Relaxed structures: I41/amd Sn(100) on R-3m Bi4Se3(0001)

6 cells of Sn(100) on 7 of Bi4Se3(0001), with [013] along [41-50]; the film is strained by +2.5% and −3.1% in the plane and +1.1% along its normal. The learned potential PET-MAD placed the film on the substrate, for up to three pairs of terminations. DFT then relaxed up to 6 Å on each side of the interface, with the rest of the substrate held and the rest of the film rigid, and the same atoms of each slab alone.

The interface (Bi28Se21Sn48), relaxed in r2SCAN+rVV10:
97
Lattice="-2.1374 11.1063 0 -8.5496 -7.4042 0 0 0 38.4" pbc="T T F"
Se -8.548 -7.4 7.691
Se -6.411 -3.698 7.691
Se -8.548 0.004 7.691
Se -4.273 0.004 7.691
Se -6.411 3.707 7.691
Se -2.136 3.707 7.691
Se -4.273 7.409 7.691
Bi -8.547 -4.931 9.153
Bi -6.409 -1.229 9.153
Bi -2.134 -1.229 9.153
Bi -8.547 2.473 9.153
Bi -4.272 2.473 9.153
Bi -6.409 6.175 9.153
Bi -2.134 6.175 9.153
Se -8.547 -2.465 11.049
Se -4.272 -2.465 11.049
Se -6.41 1.237 11.049
Se -2.135 1.237 11.049
Se -8.547 4.939 11.049
Se -4.272 4.939 11.049
Se -2.135 8.642 11.049
Bi -6.412 -3.702 12.871
Bi -8.55 0 12.871
Bi -4.275 0 12.871
Bi 0 0 12.871
Bi -6.412 3.702 12.871
Bi -2.137 3.702 12.871
Bi -4.275 7.404 12.871
Se -8.535 -4.937 14.395
Se -6.407 -1.243 14.396
Se -2.128 -1.243 14.396
Se -8.546 2.471 14.398
Se -4.268 2.469 14.395
Se -6.407 6.171 14.395
Se -2.129 6.17 14.396
Bi -6.438 1.247 16.904
Bi -2.102 1.23 16.89
Bi -4.252 4.925 16.927
Bi -2.137 8.613 16.94
Bi -4.247 -2.518 16.966
Bi -8.489 -2.434 16.956
Bi -8.567 4.951 16.969
Bi -4.268 0.02 18.593
Bi -2.113 3.688 18.637
Bi -6.406 -3.694 18.743
Bi -8.537 0.021 18.714
Bi -6.396 3.698 18.661
Bi -4.251 7.381 18.726
Bi -2.15 11.091 18.685
Sn -8.221 -3.429 21.833
Sn -7.126 -0.339 21.81
Sn -3.896 0.287 21.809
Sn -0.74 0.948 21.829
Sn -9.279 2.183 21.821
Sn -6.061 2.709 21.826
Sn -2.91 3.391 21.83
Sn -5.05 5.83 21.846
Sn -1.812 6.438 21.815
Sn -3.902 8.934 21.829
Sn -4.981 -2.763 21.857
Sn -8.19 5.214 21.866
Sn -8.182 -3.433 24.789
Sn -5.029 -2.768 24.803
Sn -7.16 -0.289 24.786
Sn -3.902 0.251 24.808
Sn -0.762 0.943 24.803
Sn -9.304 2.164 24.78
Sn -6.036 2.721 24.805
Sn -2.896 3.415 24.813
Sn -8.185 5.193 24.8
Sn -5.025 5.883 24.796
Sn -1.764 6.437 24.773
Sn -3.907 8.89 24.789
Sn -8.334 -3.262 27.765
Sn -4.875 -2.943 27.769
Sn -7.012 -0.475 27.769
Sn -4.059 0.44 27.765
Sn -0.6 0.759 27.769
Sn -9.149 1.993 27.769
Sn -6.197 2.908 27.765
Sn -2.737 3.227 27.769
Sn -8.334 5.376 27.765
Sn -4.875 5.695 27.769
Sn -1.922 6.61 27.765
Sn -4.059 9.078 27.765
Sn -8.128 -3.5 30.729
Sn -5.074 -2.702 30.732
Sn -7.212 -0.234 30.732
Sn -3.853 0.202 30.729
Sn -0.8 1 30.732
Sn -9.349 2.234 30.732
Sn -5.99 2.67 30.729
Sn -2.937 3.468 30.732
Sn -8.128 5.138 30.729
Sn -5.074 5.936 30.732
Sn -1.716 6.372 30.729
Sn -3.853 8.84 30.729

The strained slab of I41/amd Sn(100) alone (Sn48), relaxed in r2SCAN+rVV10:
48
Lattice="-2.1374 11.1063 0 -8.5496 -7.4042 0 0 0 22.4" pbc="T T F"
Sn -8.131 -3.479 6.781
Sn -5.078 -2.73 6.782
Sn -7.21 -0.247 6.782
Sn -3.861 0.209 6.781
Sn -0.797 0.987 6.783
Sn -9.353 2.206 6.782
Sn -5.993 2.691 6.781
Sn -2.941 3.44 6.782
Sn -8.136 5.145 6.781
Sn -5.072 5.923 6.783
Sn -1.724 6.379 6.781
Sn -3.856 8.861 6.781
Sn -8.178 -3.47 9.709
Sn -5.03 -2.74 9.711
Sn -7.168 -0.276 9.711
Sn -3.9 0.235 9.709
Sn -0.756 0.958 9.711
Sn -9.304 2.196 9.711
Sn -6.04 2.7 9.709
Sn -2.892 3.43 9.71
Sn -8.175 5.171 9.709
Sn -5.03 5.894 9.711
Sn -1.763 6.405 9.709
Sn -3.903 8.87 9.709
Sn -8.331 -3.265 12.676
Sn -4.871 -2.946 12.68
Sn -7.009 -0.478 12.68
Sn -4.056 0.437 12.676
Sn -0.597 0.756 12.68
Sn -9.146 1.99 12.68
Sn -6.193 2.905 12.676
Sn -2.734 3.224 12.68
Sn -8.331 5.373 12.676
Sn -4.871 5.692 12.68
Sn -1.919 6.607 12.676
Sn -4.056 9.075 12.676
Sn -8.125 -3.503 15.64
Sn -5.071 -2.705 15.644
Sn -7.209 -0.237 15.644
Sn -3.85 0.199 15.64
Sn -0.796 0.997 15.644
Sn -9.346 2.231 15.644
Sn -5.987 2.667 15.64
Sn -2.934 3.465 15.644
Sn -8.125 5.135 15.64
Sn -5.071 5.933 15.644
Sn -1.712 6.369 15.64
Sn -3.85 8.837 15.64

The interface (Bi28Se21Sn48), relaxed in r2SCAN+rVV10:
97
Lattice="-2.1374 11.1063 0 -8.5496 -7.4042 0 0 0 36" pbc="T T F"
Bi -8.549 -2.468 6.508
Bi -4.274 -2.468 6.508
Bi -6.412 1.234 6.508
Bi -2.137 1.234 6.508
Bi -8.549 4.936 6.508
Bi -4.274 4.936 6.508
Bi -2.137 8.638 6.508
Bi -6.41 -3.702 8.256
Bi -8.548 0 8.256
Bi -4.273 0 8.256
Bi -10.685 3.702 8.256
Bi -6.41 3.702 8.256
Bi -2.136 3.702 8.256
Bi -4.273 7.404 8.256
Se -8.548 -4.935 10.851
Se -6.411 -1.233 10.851
Se -2.136 -1.233 10.851
Se -8.548 2.469 10.851
Se -4.273 2.469 10.851
Se -6.411 6.172 10.851
Se -2.136 6.171 10.851
Bi -8.55 -2.468 12.353
Bi -4.275 -2.468 12.353
Bi -6.412 1.234 12.353
Bi -2.137 1.234 12.353
Bi -8.55 4.936 12.353
Bi -4.275 4.936 12.353
Bi -2.137 8.638 12.353
Se -8.548 -7.397 14.205
Se -6.407 -3.701 14.199
Se -8.546 0.007 14.198
Se -4.265 0.001 14.205
Se -6.411 3.704 14.206
Se -2.136 3.693 14.202
Se -4.266 7.407 14.202
Bi -8.538 -4.958 16.036
Bi -6.408 -1.224 16.038
Bi -2.152 -1.228 16.037
Bi -8.541 2.464 16.036
Bi -4.248 2.49 16.035
Bi -6.42 6.176 16.029
Bi -2.145 6.182 16.038
Se -8.532 -2.462 17.543
Se -4.275 -2.462 17.542
Se -6.41 1.233 17.542
Se -2.122 1.24 17.537
Se -8.53 4.937 17.542
Se -4.257 4.942 17.542
Se -2.128 8.622 17.543
Sn -8.289 -2.174 20.63
Sn -7.261 0.971 20.646
Sn -2.98 4.698 20.643
Sn -1.868 7.742 20.647
Sn -6.123 -4.602 20.658
Sn -5.113 -1.452 20.657
Sn -1.893 -0.92 20.68
Sn -4.002 1.582 20.664
Sn -0.828 2.201 20.675
Sn -9.411 3.466 20.681
Sn -6.182 3.997 20.651
Sn -5.114 7.146 20.654
Sn -6.148 -4.615 23.609
Sn -8.281 -2.146 23.628
Sn -5.127 -1.485 23.62
Sn -1.873 -0.913 23.615
Sn -7.266 0.992 23.625
Sn -4.018 1.556 23.61
Sn -0.845 2.224 23.619
Sn -9.397 3.452 23.62
Sn -6.145 4.026 23.599
Sn -2.975 4.685 23.61
Sn -5.118 7.153 23.604
Sn -1.871 7.718 23.625
Sn -6.3 -4.448 26.581
Sn -8.437 -1.98 26.581
Sn -4.977 -1.661 26.585
Sn -2.025 -0.746 26.581
Sn -7.115 0.807 26.585
Sn -4.162 1.722 26.581
Sn -0.703 2.041 26.585
Sn -9.252 3.275 26.585
Sn -6.3 4.19 26.581
Sn -2.84 4.509 26.585
Sn -4.977 6.977 26.585
Sn -2.025 7.892 26.581
Sn -6.093 -4.686 29.545
Sn -8.231 -2.218 29.545
Sn -5.177 -1.42 29.549
Sn -1.818 -0.984 29.545
Sn -7.315 1.048 29.549
Sn -3.956 1.484 29.545
Sn -0.902 2.282 29.549
Sn -9.452 3.516 29.549
Sn -6.093 3.952 29.545
Sn -3.04 4.75 29.549
Sn -5.177 7.218 29.549
Sn -1.818 7.654 29.545
